Relaxed structures from a DFT study of an adlayer of atomic N on Si-terminated ZrSi2(021) (axes c < a < b)

They can include metastable forms and reference structures, such as a clean host or a free molecule. Learned potentials proposed many of the starting structures, and made any amorphous part.

A slab (N10Si36Zr18), relaxed in rev-vdW-DF2 with the first 30 atoms held:
64
Lattice="9.9472 0 0 -3.7619 9.2084 0 0 0 22.5" pbc="T T F"
Si 2.498 0.55 6
Si 4.559 3.619 6
Si 6.621 6.689 6
Si 7.399 1.712 6.352
Si -0.487 4.781 6.352
Si 1.575 7.851 6.352
Zr 9.669 0.187 7.045
Zr 1.783 3.256 7.045
Zr 3.845 6.326 7.045
Zr 4.782 1.242 7.301
Zr 6.844 4.311 7.301
Zr -1.041 7.381 7.301
Si -0.833 2.787 7.994
Si 1.229 5.856 7.994
Si 3.291 8.926 7.994
Si 2.007 0.879 8.345
Si 4.068 3.949 8.345
Si 6.13 7.018 8.345
Si 5.917 2.707 9.291
Si -1.969 5.777 9.291
Si 0.093 8.846 9.291
Si 8.756 0.8 9.642
Si 0.871 3.869 9.642
Si 2.932 6.939 9.642
Zr 3.141 2.345 10.335
Zr 5.202 5.414 10.335
Zr -2.683 8.484 10.335
Zr 6.14 0.33 10.591
Zr 8.202 3.4 10.591
Zr 0.316 6.469 10.591
Si 0.484 1.784 11.348
Si 2.604 4.975 11.304
Si 4.666 8.004 11.289
Si 5.411 3.018 11.633
Si -2.472 6.132 11.598
Si 3.425 0.002 11.699
Si 7.298 1.83 12.5
Si -0.635 4.854 12.701
Si 1.424 7.959 12.672
Si 1.916 3.108 12.828
Si -3.616 8.956 12.922
Si 4.313 5.848 12.996
Zr 6.645 4.432 13.568
Zr -1.262 7.494 13.615
Zr 4.937 1.401 13.741
N 0.605 3.959 13.7
Zr 3.713 8.612 13.885
N 2.974 2.511 14.165
Zr 1.724 5.732 14.338
Zr -0.633 2.182 14.369
Si 5.749 7.192 14.681
Si 3.904 3.974 14.813
N 7.168 1.188 14.994
Si 2.178 1.21 15.066
N 5.391 3.184 15.105
N 7.128 6.305 15.074
N -0.447 9.191 15.178
Si -1.442 5.373 15.351
N 8.104 3.724 15.46
N -0.112 6.422 15.518
N 0.678 1.456 15.652
N 2.923 4.978 15.691
Si 0.683 7.998 15.776
Si 6.797 2.578 15.988

A slab (N10Si36Zr18), relaxed in rev-vdW-DF2 with the first 30 atoms held:
64
Lattice="9.9472 0 0 -3.7619 9.2084 0 0 0 22.5" pbc="T T F"
Si 2.498 0.55 6
Si 4.559 3.619 6
Si 6.621 6.689 6
Si 7.399 1.712 6.352
Si -0.487 4.781 6.352
Si 1.575 7.851 6.352
Zr 9.669 0.187 7.045
Zr 1.783 3.256 7.045
Zr 3.845 6.326 7.045
Zr 4.782 1.242 7.301
Zr 6.844 4.311 7.301
Zr -1.041 7.381 7.301
Si -0.833 2.787 7.994
Si 1.229 5.856 7.994
Si 3.291 8.926 7.994
Si 2.007 0.879 8.345
Si 4.068 3.949 8.345
Si 6.13 7.018 8.345
Si 5.917 2.707 9.291
Si -1.969 5.777 9.291
Si 0.093 8.846 9.291
Si 8.756 0.8 9.642
Si 0.871 3.869 9.642
Si 2.932 6.939 9.642
Zr 3.141 2.345 10.335
Zr 5.202 5.414 10.335
Zr -2.683 8.484 10.335
Zr 6.14 0.33 10.591
Zr 8.202 3.4 10.591
Zr 0.316 6.469 10.591
Si 0.49 1.827 11.213
Si 2.62 4.958 11.377
Si 4.632 8.029 11.376
Si 5.459 3.014 11.628
Si -2.453 6.093 11.578
Si -0.363 9.166 11.627
Si 7.311 1.88 12.636
Si 1.451 7.929 12.631
Si -0.652 4.751 12.714
Si 1.891 3.061 12.854
Si 4.377 6.125 12.933
Si -3.442 9.194 13.054
Zr 4.718 1.3 13.521
Zr 6.66 4.522 13.567
Zr -1.236 7.496 13.561
N 0.537 3.832 13.739
Zr 3.594 8.743 14.103
N 2.881 2.401 14.22
Zr 1.816 5.612 14.181
Si 5.821 7.301 14.621
Zr -0.498 2.042 14.84
Si 2.066 0.95 14.964
N 7.181 6.365 15.048
N -0.383 9.104 15.08
N 5.32 2.994 15.207
Si 3.75 3.593 15.181
Si -1.387 5.419 15.322
N 0.021 6.394 15.348
Si 0.921 8 15.316
N 7.637 1.103 15.624
N 8.078 3.795 15.58
N 3.03 4.969 15.629
Si 6.875 2.571 15.704
N 0.9 1.412 16.035

A slab (N12Si36Zr18), relaxed in rev-vdW-DF2 with the first 30 atoms held:
66
Lattice="9.9472 0 0 -3.7619 9.2084 0 0 0 22.5" pbc="T T F"
Si 2.498 0.55 6
Si 4.559 3.619 6
Si 6.621 6.689 6
Si 7.399 1.712 6.352
Si -0.487 4.781 6.352
Si 1.575 7.851 6.352
Zr 9.669 0.187 7.045
Zr 1.783 3.256 7.045
Zr 3.845 6.326 7.045
Zr 4.782 1.242 7.301
Zr 6.844 4.311 7.301
Zr -1.041 7.381 7.301
Si -0.833 2.787 7.994
Si 1.229 5.856 7.994
Si 3.291 8.926 7.994
Si 2.007 0.879 8.345
Si 4.068 3.949 8.345
Si 6.13 7.018 8.345
Si 5.917 2.707 9.291
Si -1.969 5.777 9.291
Si 0.093 8.846 9.291
Si 8.756 0.8 9.642
Si 0.871 3.869 9.642
Si 2.932 6.939 9.642
Zr 3.141 2.345 10.335
Zr 5.202 5.414 10.335
Zr -2.683 8.484 10.335
Zr 6.14 0.33 10.591
Zr 8.202 3.4 10.591
Zr 0.316 6.469 10.591
Si 4.669 8.026 11.107
Si 2.607 4.949 11.249
Si 0.524 1.851 11.323
Si 5.436 2.998 11.633
Si -2.429 6.082 11.603
Si -0.385 9.161 11.645
Si -0.391 4.759 12.687
Si 7.228 1.586 12.797
Si 4.157 6.317 12.769
Si 1.574 8.069 12.795
Si 6.028 9.081 12.894
Si 2.42 3.245 13.043
Zr 6.882 4.276 13.508
Zr -1.046 7.311 13.491
Zr 4.494 1.497 13.68
N 2.982 7.261 13.673
N 8.45 0.642 13.757
N 0.913 3.926 13.76
N 5.179 5.668 14.078
N -3.014 8.221 14.247
Zr -0.505 2.506 14.489
Zr 1.523 5.909 14.571
Si 4.025 4.402 14.841
Si 6.078 6.835 15.139
Si 1.495 0.33 15.183
N 5.121 3.105 15.192
N -0.604 9.187 15.243
Zr 3.502 8.593 15.339
N 7.861 3.787 15.506
N -0.519 6.353 15.554
Si 6.639 2.46 15.707
N 0.651 1.575 15.797
Si -2.022 5.512 15.992
Si 0.198 7.873 15.966
N 1.81 7.592 16.14
N 4.962 7.622 16.097

A slab (N12Si36Zr18), relaxed in rev-vdW-DF2 with the first 30 atoms held:
66
Lattice="9.9472 0 0 -3.7619 9.2084 0 0 0 22.5" pbc="T T F"
Si 2.498 0.55 6
Si 4.559 3.619 6
Si 6.621 6.689 6
Si 7.399 1.712 6.352
Si -0.487 4.781 6.352
Si 1.575 7.851 6.352
Zr 9.669 0.187 7.045
Zr 1.783 3.256 7.045
Zr 3.845 6.326 7.045
Zr 4.782 1.242 7.301
Zr 6.844 4.311 7.301
Zr -1.041 7.381 7.301
Si -0.833 2.787 7.994
Si 1.229 5.856 7.994
Si 3.291 8.926 7.994
Si 2.007 0.879 8.345
Si 4.068 3.949 8.345
Si 6.13 7.018 8.345
Si 5.917 2.707 9.291
Si -1.969 5.777 9.291
Si 0.093 8.846 9.291
Si 8.756 0.8 9.642
Si 0.871 3.869 9.642
Si 2.932 6.939 9.642
Zr 3.141 2.345 10.335
Zr 5.202 5.414 10.335
Zr -2.683 8.484 10.335
Zr 6.14 0.33 10.591
Zr 8.202 3.4 10.591
Zr 0.316 6.469 10.591
Si 0.54 1.876 11.129
Si 4.638 8.014 11.148
Si 2.558 4.896 11.305
Si 5.453 3.001 11.635
Si -2.447 6.092 11.604
Si -0.35 9.169 11.634
Si 7.487 1.828 12.725
Si 1.611 7.855 12.693
Si -0.704 4.731 12.825
Si 1.83 3.099 12.877
Si 4.407 6.304 12.872
Si 0.514 0.256 13.035
Zr 4.814 1.239 13.54
N 8.856 0.905 13.619
Zr 6.582 4.528 13.59
N 2.935 6.965 13.638
Zr -1.147 7.469 13.571
N 0.481 3.769 13.847
N 2.919 2.429 14.153
Si 5.923 7.459 14.403
Zr 1.596 5.605 14.531
Zr 3.524 8.954 14.568
Si 2.027 1.033 14.912
N 7.053 6.383 15.057
N -0.451 9.14 15.073
Zr -0.536 2.218 15.217
N 5.292 3.09 15.235
Si 3.699 3.607 15.182
Si -1.554 5.484 15.46
N -0.151 6.425 15.644
N 2.879 4.843 15.829
Si 0.661 8.043 15.774
Si 6.772 2.69 15.899
N 7.995 3.891 15.876
N 7.479 1.209 16.07
N 1.01 1.502 16.137

A slab (N12Si36Zr18), relaxed in rev-vdW-DF2 with the first 30 atoms held:
66
Lattice="9.9472 0 0 -3.7619 9.2084 0 0 0 22.5" pbc="T T F"
Si 2.498 0.55 6
Si 4.559 3.619 6
Si 6.621 6.689 6
Si 7.399 1.712 6.352
Si -0.487 4.781 6.352
Si 1.575 7.851 6.352
Zr 9.669 0.187 7.045
Zr 1.783 3.256 7.045
Zr 3.845 6.326 7.045
Zr 4.782 1.242 7.301
Zr 6.844 4.311 7.301
Zr -1.041 7.381 7.301
Si -0.833 2.787 7.994
Si 1.229 5.856 7.994
Si 3.291 8.926 7.994
Si 2.007 0.879 8.345
Si 4.068 3.949 8.345
Si 6.13 7.018 8.345
Si 5.917 2.707 9.291
Si -1.969 5.777 9.291
Si 0.093 8.846 9.291
Si 8.756 0.8 9.642
Si 0.871 3.869 9.642
Si 2.932 6.939 9.642
Zr 3.141 2.345 10.335
Zr 5.202 5.414 10.335
Zr -2.683 8.484 10.335
Zr 6.14 0.33 10.591
Zr 8.202 3.4 10.591
Zr 0.316 6.469 10.591
Si 2.585 4.943 11.144
Si 4.645 7.997 11.151
Si 0.547 1.873 11.366
Si 5.475 2.989 11.615
Si -2.418 6.058 11.595
Si -0.341 9.158 11.602
Si 7.303 1.5 12.744
Si -0.314 4.814 12.704
Si 1.605 7.943 12.8
Si 4.191 6.2 12.859
Si 6.152 9.052 12.894
Si 2.562 3.554 13.082
Zr -1.05 7.398 13.432
Zr 6.893 4.235 13.489
N 8.535 0.593 13.697
Zr 4.581 1.386 13.651
N 2.936 7.088 13.733
N 0.991 4.115 13.794
N 5.261 5.694 14.208
N -2.949 8.234 14.32
Zr -0.436 2.523 14.386
Si 4.24 4.346 14.925
N 5.394 3.107 14.973
Zr 1.738 5.845 15.135
N 3.181 0.249 15.152
Si 1.48 0.398 15.218
Si 6.771 2.08 15.175
Si 6.132 6.876 15.301
Zr 3.582 8.566 15.309
Si -1.772 5.503 15.497
N -0.467 6.641 15.552
N 0.617 1.643 15.792
Si 0.306 8.145 15.758
N 3.099 4.809 16.027
N 5.033 7.708 16.226
N 1.845 7.851 16.24

A slab (N14Si36Zr18), relaxed in rev-vdW-DF2 with the first 30 atoms held:
68
Lattice="9.9472 0 0 -3.7619 9.2084 0 0 0 22.5" pbc="T T F"
Si 2.498 0.55 6
Si 4.559 3.619 6
Si 6.621 6.689 6
Si 7.399 1.712 6.352
Si -0.487 4.781 6.352
Si 1.575 7.851 6.352
Zr 9.669 0.187 7.045
Zr 1.783 3.256 7.045
Zr 3.845 6.326 7.045
Zr 4.782 1.242 7.301
Zr 6.844 4.311 7.301
Zr -1.041 7.381 7.301
Si -0.833 2.787 7.994
Si 1.229 5.856 7.994
Si 3.291 8.926 7.994
Si 2.007 0.879 8.345
Si 4.068 3.949 8.345
Si 6.13 7.018 8.345
Si 5.917 2.707 9.291
Si -1.969 5.777 9.291
Si 0.093 8.846 9.291
Si 8.756 0.8 9.642
Si 0.871 3.869 9.642
Si 2.932 6.939 9.642
Zr 3.141 2.345 10.335
Zr 5.202 5.414 10.335
Zr -2.683 8.484 10.335
Zr 6.14 0.33 10.591
Zr 8.202 3.4 10.591
Zr 0.316 6.469 10.591
Si 2.583 4.929 11.225
Si 4.665 8.003 11.186
Si 0.563 1.901 11.305
Si 5.498 2.971 11.595
Si -2.464 6.068 11.613
Si -0.341 9.172 11.654
Si 7.498 1.562 12.741
Si -0.554 4.955 12.799
Si 4.038 6.231 12.83
Si 1.838 3.358 12.927
Si 1.48 7.911 12.861
Si 6.147 8.751 12.984
Zr 6.848 4.231 13.542
Zr 4.819 1.359 13.598
Zr -1.335 7.48 13.57
N 8.725 0.625 13.736
N 2.783 7.026 13.741
N 0.644 4.199 13.917
N 3.099 2.822 14.099
N 4.987 5.383 14.078
Zr -0.577 2.353 14.944
Si 6.009 6.759 14.878
Si 4.094 4.109 15.034
N 3.373 0.385 15.206
N 5.397 2.989 15.249
Zr 1.65 5.897 15.243
Si 2.378 1.722 15.292
Zr 3.619 8.733 15.377
N 7.978 4.086 15.572
N -0.611 6.723 15.636
Si 0.264 8.191 15.843
N 5.106 7.669 15.926
N 0.968 1.905 16.047
Si 6.872 2.826 16.018
N 3 4.789 16.061
Si -2.045 5.79 16.087
N 7.752 1.459 16.21
N 1.823 7.863 16.249

A slab (N14Si36Zr18), relaxed in rev-vdW-DF2 with the first 30 atoms held:
68
Lattice="9.9472 0 0 -3.7619 9.2084 0 0 0 22.5" pbc="T T F"
Si 2.498 0.55 6
Si 4.559 3.619 6
Si 6.621 6.689 6
Si 7.399 1.712 6.352
Si -0.487 4.781 6.352
Si 1.575 7.851 6.352
Zr 9.669 0.187 7.045
Zr 1.783 3.256 7.045
Zr 3.845 6.326 7.045
Zr 4.782 1.242 7.301
Zr 6.844 4.311 7.301
Zr -1.041 7.381 7.301
Si -0.833 2.787 7.994
Si 1.229 5.856 7.994
Si 3.291 8.926 7.994
Si 2.007 0.879 8.345
Si 4.068 3.949 8.345
Si 6.13 7.018 8.345
Si 5.917 2.707 9.291
Si -1.969 5.777 9.291
Si 0.093 8.846 9.291
Si 8.756 0.8 9.642
Si 0.871 3.869 9.642
Si 2.932 6.939 9.642
Zr 3.141 2.345 10.335
Zr 5.202 5.414 10.335
Zr -2.683 8.484 10.335
Zr 6.14 0.33 10.591
Zr 8.202 3.4 10.591
Zr 0.316 6.469 10.591
Si 0.497 1.858 11.216
Si 2.593 4.976 11.216
Si 4.621 8.032 11.163
Si 5.446 2.943 11.575
Si -0.303 9.192 11.575
Si -2.277 5.984 11.762
Si 2.061 3.07 12.606
Si 0.079 4.404 12.631
Si 7.404 1.647 12.789
Si 1.638 7.871 12.789
Si 0.248 0.082 13.053
Si 4.142 5.878 13.053
Zr 4.709 1.291 13.593
Zr 6.263 4.262 13.644
Zr -1.215 7.938 13.645
N 8.693 0.766 13.756
N 2.94 7.01 13.756
N -2.465 6.111 13.897
N 2.806 2.57 14.108
Si 5.979 7.12 14.226
N -0.098 4.521 14.388
Si 1.946 1.24 14.944
Si 3.711 3.868 14.944
Si -1.404 5.397 15.125
N 3.338 0.265 15.247
Zr -0.809 2.377 15.16
N 5.14 2.949 15.246
Zr 1.618 5.99 15.161
Zr 3.665 8.675 15.362
N 7.581 4.133 15.744
N -0.597 6.767 15.744
N 5.269 7.597 15.656
N 0.785 1.699 16.01
N 2.847 4.769 16.011
Si 6.586 2.811 16.094
Si 0.251 8.188 16.094
N 7.495 1.444 16.271
N 1.86 7.863 16.272

A slab (N14Si36Zr18), relaxed in rev-vdW-DF2 with the first 30 atoms held:
68
Lattice="9.9472 0 0 -3.7619 9.2084 0 0 0 22.5" pbc="T T F"
Si 2.498 0.55 6
Si 4.559 3.619 6
Si 6.621 6.689 6
Si 7.399 1.712 6.352
Si -0.487 4.781 6.352
Si 1.575 7.851 6.352
Zr 9.669 0.187 7.045
Zr 1.783 3.256 7.045
Zr 3.845 6.326 7.045
Zr 4.782 1.242 7.301
Zr 6.844 4.311 7.301
Zr -1.041 7.381 7.301
Si -0.833 2.787 7.994
Si 1.229 5.856 7.994
Si 3.291 8.926 7.994
Si 2.007 0.879 8.345
Si 4.068 3.949 8.345
Si 6.13 7.018 8.345
Si 5.917 2.707 9.291
Si -1.969 5.777 9.291
Si 0.093 8.846 9.291
Si 8.756 0.8 9.642
Si 0.871 3.869 9.642
Si 2.932 6.939 9.642
Zr 3.141 2.345 10.335
Zr 5.202 5.414 10.335
Zr -2.683 8.484 10.335
Zr 6.14 0.33 10.591
Zr 8.202 3.4 10.591
Zr 0.316 6.469 10.591
Si 2.596 4.942 11.224
Si 4.697 8.022 11.206
Si 0.55 1.949 11.286
Si 5.467 2.926 11.573
Si -0.264 9.192 11.578
Si -2.494 6.129 11.666
Si 7.393 1.449 12.739
Si -0.652 4.959 12.84
Si 4.012 6.151 12.825
Si 1.575 7.886 12.822
Si 1.853 3.353 12.891
Si 6.007 8.653 13.251
Zr 4.763 1.302 13.647
Zr 6.704 4.038 13.55
Zr -1.081 7.722 13.575
N 1.321 0.113 13.785
N 2.853 7.043 13.806
N 8.532 0.568 13.851
N 0.664 4.263 13.862
N 2.979 2.636 14.067
N 4.896 5.246 14.071
Zr -0.55 2.488 14.648
Si 5.849 6.674 14.821
Si 2.039 1.236 14.925
Si 3.972 3.906 15.025
N 5.369 2.907 15.193
N 3.441 0.292 15.309
Si -1.891 5.59 15.308
Zr 1.654 5.84 15.255
Zr 3.556 8.557 15.378
N 7.928 3.877 15.665
N -0.601 6.658 15.708
N 0.817 1.897 15.842
Si 6.824 2.514 16.027
N 5.008 7.505 16.023
Si 0.248 8.125 16.044
N 2.948 4.688 16.052
N 1.826 7.766 16.356

A slab (N15Si36Zr18), relaxed in rev-vdW-DF2 with the first 30 atoms held:
69
Lattice="9.9472 0 0 -3.7619 9.2084 0 0 0 22.5" pbc="T T F"
Si 2.498 0.55 6
Si 4.559 3.619 6
Si 6.621 6.689 6
Si 7.399 1.712 6.352
Si -0.487 4.781 6.352
Si 1.575 7.851 6.352
Zr 9.669 0.187 7.045
Zr 1.783 3.256 7.045
Zr 3.845 6.326 7.045
Zr 4.782 1.242 7.301
Zr 6.844 4.311 7.301
Zr -1.041 7.381 7.301
Si -0.833 2.787 7.994
Si 1.229 5.856 7.994
Si 3.291 8.926 7.994
Si 2.007 0.879 8.345
Si 4.068 3.949 8.345
Si 6.13 7.018 8.345
Si 5.917 2.707 9.291
Si -1.969 5.777 9.291
Si 0.093 8.846 9.291
Si 8.756 0.8 9.642
Si 0.871 3.869 9.642
Si 2.932 6.939 9.642
Zr 3.141 2.345 10.335
Zr 5.202 5.414 10.335
Zr -2.683 8.484 10.335
Zr 6.14 0.33 10.591
Zr 8.202 3.4 10.591
Zr 0.316 6.469 10.591
Si 0.536 1.846 11.187
Si 2.583 4.935 11.167
Si 4.676 8.013 11.335
Si 5.442 2.993 11.62
Si -2.417 6.02 11.622
Si -0.326 9.163 11.659
Si -0.167 4.508 12.645
Si 1.909 3.138 12.723
Si 3.67 6.271 12.809
Si 1.595 7.937 12.81
Si -0.007 0.273 12.909
Si 7.337 1.87 12.862
Zr -1.075 7.336 13.447
Zr 6.222 4.563 13.645
Zr 4.688 1.371 13.686
N 8.636 1.027 13.824
N 4.254 5.133 13.981
N 2.79 2.563 14.15
N -2.534 9.052 14.212
N -0.417 5.004 14.346
N 7.121 6.395 14.662
Si 3.613 3.942 15.096
Si 6.46 7.873 15.135
Si 2.012 1.263 15.174
Zr 1.527 6.055 15.163
Zr -0.793 2.646 15.276
N 5.148 3.154 15.349
Zr 3.648 9.031 15.418
N 3.525 0.584 15.61
Si -1.556 5.626 15.559
N 0.768 1.897 16.059
N 2.486 4.671 16.071
N -0.5 6.884 16.055
N 1.962 7.944 16.111
N 5.192 8.049 16.111
Si 0.346 8.34 16.119
Si 6.577 3.018 16.2
N 7.75 4.23 16.25
N 7.469 1.627 16.352

A slab (N15Si36Zr18), relaxed in rev-vdW-DF2 with the first 30 atoms held:
69
Lattice="9.9472 0 0 -3.7619 9.2084 0 0 0 22.5" pbc="T T F"
Si 2.498 0.55 6
Si 4.559 3.619 6
Si 6.621 6.689 6
Si 7.399 1.712 6.352
Si -0.487 4.781 6.352
Si 1.575 7.851 6.352
Zr 9.669 0.187 7.045
Zr 1.783 3.256 7.045
Zr 3.845 6.326 7.045
Zr 4.782 1.242 7.301
Zr 6.844 4.311 7.301
Zr -1.041 7.381 7.301
Si -0.833 2.787 7.994
Si 1.229 5.856 7.994
Si 3.291 8.926 7.994
Si 2.007 0.879 8.345
Si 4.068 3.949 8.345
Si 6.13 7.018 8.345
Si 5.917 2.707 9.291
Si -1.969 5.777 9.291
Si 0.093 8.846 9.291
Si 8.756 0.8 9.642
Si 0.871 3.869 9.642
Si 2.932 6.939 9.642
Zr 3.141 2.345 10.335
Zr 5.202 5.414 10.335
Zr -2.683 8.484 10.335
Zr 6.14 0.33 10.591
Zr 8.202 3.4 10.591
Zr 0.316 6.469 10.591
Si 0.549 1.906 11.201
Si 2.556 4.909 11.242
Si 4.641 8.036 11.15
Si 5.461 2.944 11.598
Si -2.397 6.072 11.586
Si -0.292 9.186 11.625
Si 0.125 0.157 12.835
Si 7.406 1.682 12.776
Si -0.624 4.771 12.832
Si 1.794 7.871 12.805
Si 1.782 3.156 12.922
Si 4.03 5.631 13.002
Zr -1.024 7.457 13.411
Zr 6.566 4.341 13.513
N 8.698 0.811 13.71
Zr 4.823 1.24 13.676
N 3.135 6.995 13.744
N 0.543 3.912 13.922
N 2.885 2.393 14.096
N -2.502 9.009 14.249
N 7.013 6.364 14.613
Si 3.747 3.814 14.879
Zr 1.772 5.819 15.035
N 5.308 3.163 15.103
Si 2.144 1.136 15.204
Zr -0.622 2.294 15.234
Si -1.568 5.527 15.188
Si 6.49 7.843 15.184
Zr 3.645 8.644 15.369
N 3.643 0.359 15.53
N -0.365 6.621 15.647
N 7.937 4.015 15.789
Si 6.691 2.856 15.985
N 2.908 4.629 16.038
Si 0.462 8.084 15.984
N 7.41 1.4 16.15
N 0.963 1.762 16.175
N 5.288 8.046 16.232
N 2.022 7.654 16.259

A slab (N15Si36Zr18), relaxed in rev-vdW-DF2 with the first 30 atoms held:
69
Lattice="9.9472 0 0 -3.7619 9.2084 0 0 0 22.5" pbc="T T F"
Si 2.498 0.55 6
Si 4.559 3.619 6
Si 6.621 6.689 6
Si 7.399 1.712 6.352
Si -0.487 4.781 6.352
Si 1.575 7.851 6.352
Zr 9.669 0.187 7.045
Zr 1.783 3.256 7.045
Zr 3.845 6.326 7.045
Zr 4.782 1.242 7.301
Zr 6.844 4.311 7.301
Zr -1.041 7.381 7.301
Si -0.833 2.787 7.994
Si 1.229 5.856 7.994
Si 3.291 8.926 7.994
Si 2.007 0.879 8.345
Si 4.068 3.949 8.345
Si 6.13 7.018 8.345
Si 5.917 2.707 9.291
Si -1.969 5.777 9.291
Si 0.093 8.846 9.291
Si 8.756 0.8 9.642
Si 0.871 3.869 9.642
Si 2.932 6.939 9.642
Zr 3.141 2.345 10.335
Zr 5.202 5.414 10.335
Zr -2.683 8.484 10.335
Zr 6.14 0.33 10.591
Zr 8.202 3.4 10.591
Zr 0.316 6.469 10.591
Si 0.531 1.849 11.192
Si 4.652 8 11.162
Si 2.576 4.954 11.257
Si 5.443 2.98 11.631
Si -2.344 6.008 11.637
Si -0.311 9.155 11.611
Si 1.936 3.086 12.728
Si -0.073 4.538 12.669
Si 9.818 0.163 12.802
Si 7.272 1.763 12.801
Si 1.699 7.856 12.79
Si 4.511 6.557 13.083
Zr -0.974 7.452 13.556
N 8.494 0.837 13.719
Zr 4.64 1.26 13.659
Zr 6.434 4.284 13.817
N 2.962 7.055 13.821
N -2.733 8.876 14.049
N 2.677 2.334 14.174
N -0.178 5.301 14.246
N 7.293 6.256 14.591
Si 6.154 7.506 14.748
Si 1.804 0.948 15.104
N 5.125 3.115 15.124
Zr 8.917 2.213 15.345
Si 3.474 3.489 15.261
Zr 1.653 6.052 15.31
N 3.327 0.133 15.353
Si -1.425 5.484 15.507
Zr 3.55 8.719 15.463
N 7.723 3.986 15.758
N 5.211 7.879 16.046
N 0.723 1.721 16.064
N 2.722 4.622 16.116
N 7.269 1.419 16.29
Si 0.216 8.117 16.317
N -0.47 6.59 16.385
N 1.857 7.876 16.404
Si 6.413 2.923 16.552

A slab (N15Si36Zr18), relaxed in rev-vdW-DF2 with the first 30 atoms held:
69
Lattice="9.9472 0 0 -3.7619 9.2084 0 0 0 22.5" pbc="T T F"
Si 2.498 0.55 6
Si 4.559 3.619 6
Si 6.621 6.689 6
Si 7.399 1.712 6.352
Si -0.487 4.781 6.352
Si 1.575 7.851 6.352
Zr 9.669 0.187 7.045
Zr 1.783 3.256 7.045
Zr 3.845 6.326 7.045
Zr 4.782 1.242 7.301
Zr 6.844 4.311 7.301
Zr -1.041 7.381 7.301
Si -0.833 2.787 7.994
Si 1.229 5.856 7.994
Si 3.291 8.926 7.994
Si 2.007 0.879 8.345
Si 4.068 3.949 8.345
Si 6.13 7.018 8.345
Si 5.917 2.707 9.291
Si -1.969 5.777 9.291
Si 0.093 8.846 9.291
Si 8.756 0.8 9.642
Si 0.871 3.869 9.642
Si 2.932 6.939 9.642
Zr 3.141 2.345 10.335
Zr 5.202 5.414 10.335
Zr -2.683 8.484 10.335
Zr 6.14 0.33 10.591
Zr 8.202 3.4 10.591
Zr 0.316 6.469 10.591
Si 4.672 7.982 11.233
Si 0.562 1.942 11.264
Si 2.598 4.928 11.269
Si 5.466 2.968 11.605
Si -0.281 9.159 11.602
Si -2.429 6.123 11.653
Si 7.387 1.636 12.766
Si -0.584 4.838 12.763
Si 1.559 7.841 12.835
Si 0.039 0.129 12.858
Si 1.824 3.337 12.937
Si 4.077 6.148 12.918
Zr 6.802 4.237 13.51
Zr -1.151 7.628 13.626
N 8.618 0.747 13.727
Zr 4.774 1.28 13.658
N 2.821 6.989 13.787
N 1.361 0.074 13.932
N 0.607 4.155 13.931
N 2.977 2.614 14.078
N 4.903 5.233 14.219
Si 2.1 1.221 15.041
Si 3.935 3.86 15.043
Zr -0.619 2.337 15.124
N 5.305 2.847 15.265
Zr 1.631 5.831 15.258
N 3.533 0.317 15.354
Zr 3.549 8.722 15.384
Si -2.095 5.757 15.528
N 7.892 4.029 15.653
Si 5.555 6.195 15.678
N -0.668 6.7 15.779
N 5.12 7.758 15.879
N 0.991 1.89 16.062
Si 6.767 2.78 16.055
N 2.977 4.727 16.077
Si 0.271 8.119 16.072
N 7.655 1.418 16.285
N 1.848 7.72 16.327

A slab (N16Si36Zr18), relaxed in rev-vdW-DF2 with the first 30 atoms held:
70
Lattice="9.9472 0 0 -3.7619 9.2084 0 0 0 22.5" pbc="T T F"
Si 2.498 0.55 6
Si 4.559 3.619 6
Si 6.621 6.689 6
Si 7.399 1.712 6.352
Si -0.487 4.781 6.352
Si 1.575 7.851 6.352
Zr 9.669 0.187 7.045
Zr 1.783 3.256 7.045
Zr 3.845 6.326 7.045
Zr 4.782 1.242 7.301
Zr 6.844 4.311 7.301
Zr -1.041 7.381 7.301
Si -0.833 2.787 7.994
Si 1.229 5.856 7.994
Si 3.291 8.926 7.994
Si 2.007 0.879 8.345
Si 4.068 3.949 8.345
Si 6.13 7.018 8.345
Si 5.917 2.707 9.291
Si -1.969 5.777 9.291
Si 0.093 8.846 9.291
Si 8.756 0.8 9.642
Si 0.871 3.869 9.642
Si 2.932 6.939 9.642
Zr 3.141 2.345 10.335
Zr 5.202 5.414 10.335
Zr -2.683 8.484 10.335
Zr 6.14 0.33 10.591
Zr 8.202 3.4 10.591
Zr 0.316 6.469 10.591
Si 0.551 1.939 11.231
Si 2.568 4.9 11.234
Si 4.655 7.976 11.186
Si 5.457 2.954 11.594
Si -2.386 6.083 11.635
Si -0.292 9.194 11.601
Si 0.114 0.167 12.844
Si 7.418 1.584 12.765
Si 3.952 6.105 12.798
Si 1.557 7.909 12.825
Si -0.53 4.894 12.882
Si 1.916 3.265 12.954
Zr 6.732 4.164 13.524
Zr 4.805 1.301 13.642
Zr -1.166 7.811 13.65
N 8.63 0.654 13.716
N 2.826 7.028 13.753
N 0.676 4.041 13.941
N 1.353 0.29 14.009
N 4.766 5.173 14.108
N 3.046 2.613 14.169
N 7.105 6.318 14.563
Si 3.96 3.851 15.131
Si -1.466 5.492 15.115
Si 5.542 6.437 15.098
Si 2.182 1.284 15.172
Zr -0.48 2.214 15.159
N 5.409 2.93 15.307
Zr 1.776 5.839 15.286
N 3.557 0.27 15.382
Zr 3.616 8.698 15.405
N 8.04 3.946 15.677
N -0.373 6.616 15.751
Si 6.887 2.738 16.049
N 4.99 7.542 16.13
Si 0.399 8.102 16.076
N 1.079 1.913 16.233
N 3.004 4.67 16.188
N 7.735 1.361 16.307
N 1.976 7.754 16.354
